Relaxed structures: Sc2HfIr9

One point defect at a time was put into Sc2HfIr9: Ir-on-Sc antisite; Hf-on-Ir antisite (site 2 of 4); O interstitial. The perfect cell has 24 atoms. Its lattice was held, and the atoms relaxed.

A neutral Ir-on-Sc antisite in Sc2HfIr9 (P4/mmm), 24-atom cell, relaxed in r2SCAN:
{"group": "I4mm", "cell": {"a": 5.555, "c": 23.545}, "sites": [["Hf", "2a", 0, 0, 0.0017], ["Hf", "2a", 0, 0, 0.5008], ["Ir", "2a", 0, 0, 0.8323], ["Ir", "4b", 0, 0.5, 0.1679], ["Ir", "4b", 0, 0.5, 0.3332], ["Ir", "4b", 0, 0.5, 0.4987], ["Ir", "8c", 0.2435, 0.2435, 0.7523], ["Ir", "8c", 0.2441, 0.2441, 0.9144], ["Ir", "8c", 0.25, 0.25, 0.5834], ["Sc", "2a", 0, 0, 0.166], ["Sc", "2a", 0, 0, 0.3328], ["Sc", "2a", 0, 0, 0.6659]]}

A neutral Ir-on-Sc antisite in Sc2HfIr9 (P4/mmm), 24-atom cell, relaxed in PBEsol:
{"group": "I4mm", "cell": {"a": 5.527, "c": 23.406}, "sites": [["Hf", "2a", 0, 0, 0.0014], ["Hf", "2a", 0, 0, 0.5009], ["Ir", "2a", 0, 0, 0.8323], ["Ir", "4b", 0, 0.5, 0.1679], ["Ir", "4b", 0, 0.5, 0.3332], ["Ir", "4b", 0, 0.5, 0.4988], ["Ir", "8c", 0.2442, 0.2442, 0.7522], ["Ir", "8c", 0.245, 0.245, 0.9144], ["Ir", "8c", 0.2499, 0.2499, 0.5836], ["Sc", "2a", 0, 0, 0.166], ["Sc", "2a", 0, 0, 0.3327], ["Sc", "2a", 0, 0, 0.6662]]}

A neutral Hf-on-Ir antisite (site 2 of 4) in Sc2HfIr9 (P4/mmm), 24-atom cell, relaxed in r2SCAN:
{"group": "Fmmm", "cell": {"a": 7.856, "b": 7.856, "c": 23.545}, "sites": [["Hf", "4b", 0, 0, 0.5], ["Hf", "8c", 0, 0.25, 0.25], ["Ir", "4a", 0, 0, 0], ["Ir", "8d", 0.25, 0, 0.25], ["Ir", "8e", 0.25, 0.25, 0], ["Ir", "8i", 0, 0, 0.1694], ["Ir", "8i", 0, 0, 0.3336], ["Ir", "16j", 0.25, 0.25, 0.1676], ["Ir", "16n", 0.2433, 0, 0.4157], ["Sc", "16m", 0, 0.2331, 0.0886]]}

A neutral Hf-on-Ir antisite (site 2 of 4) in Sc2HfIr9 (P4/mmm), 24-atom cell, relaxed in PBEsol:
{"group": "Fmmm", "cell": {"a": 7.817, "b": 7.817, "c": 23.406}, "sites": [["Hf", "4b", 0, 0, 0.5], ["Hf", "8c", 0, 0.25, 0.25], ["Ir", "4a", 0, 0, 0], ["Ir", "8d", 0.25, 0, 0.25], ["Ir", "8e", 0.25, 0.25, 0], ["Ir", "8i", 0, 0, 0.1691], ["Ir", "8i", 0, 0, 0.3337], ["Ir", "16j", 0.25, 0.25, 0.1673], ["Ir", "16n", 0.2451, 0, 0.4158], ["Sc", "16m", 0, 0.2346, 0.0883]]}

A neutral O interstitial in Sc2HfIr9 (P4/mmm), 24-atom cell, relaxed in r2SCAN:
25
Lattice="-3.9282 3.9282 0 3.9282 3.9282 0 3.9282 0 -11.7723" pbc="T T T"
Ir 3.955 1.954 -9.968
Ir 1.991 3.918 -9.87
Ir 5.919 3.918 -9.87
Ir 3.955 5.882 -9.828
Ir 1.882 1.954 -7.883
Sc 0.027 3.834 -7.859
Sc 3.955 4.003 -7.859
Ir 2.1 5.882 -7.883
O 3.955 1.954 -7.847
Ir 0.027 1.954 -5.919
Ir -1.937 3.918 -5.875
Ir 1.991 3.918 -5.875
Ir 0.027 5.882 -5.754
Ir 2.012 1.954 -3.956
Ir 1.97 5.882 -3.956
Sc 0.027 3.877 -3.926
Sc 3.955 3.959 -3.926
Ir 0.027 1.954 -2.002
Ir -1.937 3.918 -1.997
Ir 1.991 3.918 -1.997
Ir 0.027 5.882 -1.991
Hf 0.027 3.948 -0.062
Hf 0.027 7.817 -0.062
Ir -1.922 1.954 -0.034
Ir -1.952 5.882 -0.034

A neutral O interstitial in Sc2HfIr9 (P4/mmm), 24-atom cell, relaxed in PBEsol:
25
Lattice="-3.9084 3.9084 0 3.9084 3.9084 0 3.9084 0 -11.7028" pbc="T T T"
Ir 3.935 1.944 -9.903
Ir 1.981 3.899 -9.808
Ir 5.889 3.899 -9.808
Ir 3.935 5.853 -9.771
Ir 1.874 1.944 -7.833
O 3.935 1.944 -7.801
Sc 0.027 3.817 -7.812
Sc 3.935 3.98 -7.812
Ir 2.088 5.853 -7.833
Ir 0.027 1.944 -5.878
Ir -1.927 3.899 -5.841
Ir 1.981 3.899 -5.841
Ir 0.027 5.853 -5.724
Ir 1.999 1.944 -3.935
Sc 0.027 3.862 -3.905
Sc 3.935 3.936 -3.905
Ir 1.963 5.853 -3.935
Ir 0.027 1.944 -1.993
Ir -1.927 3.899 -1.989
Ir 1.981 3.899 -1.989
Ir 0.027 5.853 -1.984
Hf 0.027 3.926 -0.062
Hf 0.027 7.779 -0.062
Ir -1.914 1.944 -0.033
Ir -1.941 5.853 -0.033
